Relaxed structures: Fm-3m NaI(110) on P-4m2 AlGaAs2(112) [zincblende (110)]

3 cells of NaI(110) on 2 of AlGaAs2(112), with [1-1-2] along [11-1]; the film is strained by +2.5% and +2.3% in the plane and −1.6% along its normal. The learned potential PET-MAD placed the film on the substrate, for up to three pairs of terminations. DFT then relaxed up to 6 Å on each side of the interface, with the rest of the substrate held and the rest of the film rigid, and the same atoms of each slab alone.

The interface (22 Al, 44 As, 22 Ga, 24 I and 24 Na atoms), relaxed in r2SCAN+rVV10:
136
Lattice="0 8.0066 0 -11.3021 0 0 0 0 51.84" pbc="T T F"
As -7.258 1.961 6.668
As -1.607 1.961 6.668
As -7.23 5.956 6.677
As -1.579 5.956 6.677
Al -6.07 7.971 7.342
Al -0.419 7.971 7.342
Ga -6.07 3.949 7.353
Ga -0.419 3.949 7.353
Ga -8.463 1.949 8.826
Ga -2.812 1.949 8.826
Al -8.463 5.964 8.801
Al -2.811 5.964 8.801
As -9.878 3.96 8.926
As -4.227 3.96 8.926
As -9.885 7.957 8.912
As -4.234 7.957 8.912
As -7.082 1.963 10.894
As -1.431 1.963 10.894
Al -5.661 3.962 10.922
Al -0.01 3.962 10.922
As -7.097 5.951 10.874
As -1.446 5.951 10.874
Ga -5.672 7.954 10.92
Ga -0.021 7.954 10.92
Al -8.477 1.95 12.902
Al -2.825 1.95 12.902
As -9.889 3.95 12.9
As -4.238 3.95 12.9
Ga -8.477 5.953 12.902
Ga -2.825 5.953 12.902
As -9.889 7.957 12.904
As -4.238 7.957 12.904
As -7.064 1.955 14.902
As -1.413 1.955 14.902
Ga -5.651 3.959 14.904
Ga 0 3.959 14.904
As -7.064 5.963 14.906
As -1.413 5.963 14.906
Al -5.651 7.962 14.904
Al 0 7.962 14.904
Ga -8.477 1.965 16.905
Ga -2.825 1.965 16.905
As -9.889 3.969 16.908
As -4.238 3.969 16.908
Al -8.477 5.968 16.905
Al -2.825 5.968 16.905
As -9.889 7.968 16.903
As -4.238 7.968 16.903
As -7.064 1.974 18.909
As -1.413 1.974 18.909
Al -5.651 3.974 18.907
Al 0 3.974 18.907
As -7.064 5.973 18.905
As -1.413 5.973 18.905
Ga -5.651 7.977 18.907
Ga 0 7.977 18.907
Al -8.477 1.98 20.909
Al -2.825 1.98 20.909
As -9.889 3.979 20.907
As -4.238 3.979 20.907
Ga -8.477 5.983 20.909
Ga -2.825 5.983 20.909
As -9.889 7.987 20.911
As -4.238 7.987 20.911
As -7.086 1.966 22.914
As -1.401 1.981 22.918
Ga -11.293 3.988 22.903
Ga -5.663 3.97 22.923
As -7.065 5.992 22.936
As -1.451 5.956 22.919
Al -0.028 7.949 22.886
Al -5.647 7.993 22.885
As -4.136 0.013 24.839
Ga -8.532 1.921 24.908
As -9.843 3.986 24.894
Al -2.844 5.931 24.949
As -9.919 7.914 24.897
Ga -2.754 2.06 24.972
As -4.299 3.951 24.99
Al -8.407 5.961 25.008
Ga -5.97 7.973 26.355
Ga -0.438 0.014 26.495
Al -0.122 4.068 26.724
Al -5.937 3.82 26.835
As -7.341 1.833 27.023
As -1.596 5.973 27.025
As -1.515 2.081 27.116
As -7.088 5.982 27.105
I -9.922 4.636 29.102
Na -7.696 7.864 29.341
I -4.992 3.167 29.377
Na -3.205 5.516 29.496
Na -0.321 2.366 29.91
I -1.846 7.949 30.269
Na -7.419 3.908 31.525
I -9.283 1.202 31.749
I -5.739 6.691 31.664
Na -3.782 1.311 32.028
Na -11.234 6.49 31.991
I -1.868 3.957 32.054
I -5.677 2.647 34.046
I -9.297 5.196 34.001
Na -7.482 7.914 34.036
Na -11.239 2.546 34.093
Na -3.797 5.344 34.054
I -1.843 7.931 34.275
I -9.38 1.259 36.335
Na -3.729 1.259 36.335
Na -7.497 3.928 36.335
I -1.846 3.928 36.335
Na -11.264 6.597 36.335
I -5.613 6.597 36.335
Na -11.264 2.593 38.556
I -5.613 2.593 38.556
I -9.38 5.262 38.556
Na -3.729 5.262 38.556
Na -7.497 7.931 38.556
I -1.846 7.931 38.556
I -9.38 1.259 40.777
Na -3.729 1.259 40.777
Na -7.497 3.928 40.777
I -1.846 3.928 40.777
Na -11.264 6.597 40.777
I -5.613 6.597 40.777
I -5.612 2.598 42.973
I -9.379 5.267 42.973
I -1.844 7.936 42.973
Na -11.258 2.6 43.097
Na -3.723 5.269 43.097
Na -7.491 7.938 43.097
Na -3.729 1.266 44.977
Na -7.496 3.934 44.977
Na -11.264 6.603 44.977
I -9.38 1.263 45.228
I -1.845 3.932 45.228
I -5.612 6.601 45.228

The strained slab of Fm-3m NaI(110) alone (24 I and 24 Na atoms), relaxed in r2SCAN+rVV10:
48
Lattice="0 8.0066 0 -11.3021 0 0 0 0 28.8" pbc="T T F"
I -5.613 2.59 6.626
I -9.38 5.259 6.626
I -1.845 7.928 6.626
Na -11.267 2.589 6.893
Na -3.732 5.258 6.893
Na -7.5 7.926 6.893
Na -3.727 1.254 8.75
Na -7.495 3.923 8.75
Na -11.262 6.592 8.75
I -9.379 1.257 8.897
I -1.845 3.926 8.897
I -5.612 6.595 8.897
Na -11.265 2.585 11.112
I -5.612 2.587 11.069
I -9.38 5.255 11.069
Na -3.73 5.254 11.112
Na -7.498 7.923 11.112
I -1.845 7.924 11.069
I -9.38 1.249 13.281
Na -3.729 1.249 13.281
Na -7.496 3.918 13.281
I -1.845 3.918 13.281
Na -11.264 6.587 13.281
I -5.612 6.587 13.281
Na -11.264 2.584 15.502
I -5.612 2.584 15.502
I -9.38 5.253 15.502
Na -3.729 5.253 15.502
Na -7.496 7.921 15.502
I -1.845 7.921 15.502
I -9.38 1.249 17.723
Na -3.729 1.249 17.723
Na -7.496 3.918 17.723
I -1.845 3.918 17.723
Na -11.264 6.587 17.723
I -5.612 6.587 17.723
I -5.611 2.588 19.919
I -9.379 5.257 19.919
I -1.844 7.926 19.919
Na -11.258 2.59 20.043
Na -3.723 5.259 20.043
Na -7.49 7.928 20.043
Na -3.728 1.256 21.923
Na -7.496 3.925 21.923
Na -11.263 6.593 21.923
I -9.379 1.254 22.174
I -1.844 3.922 22.174
I -5.612 6.591 22.174
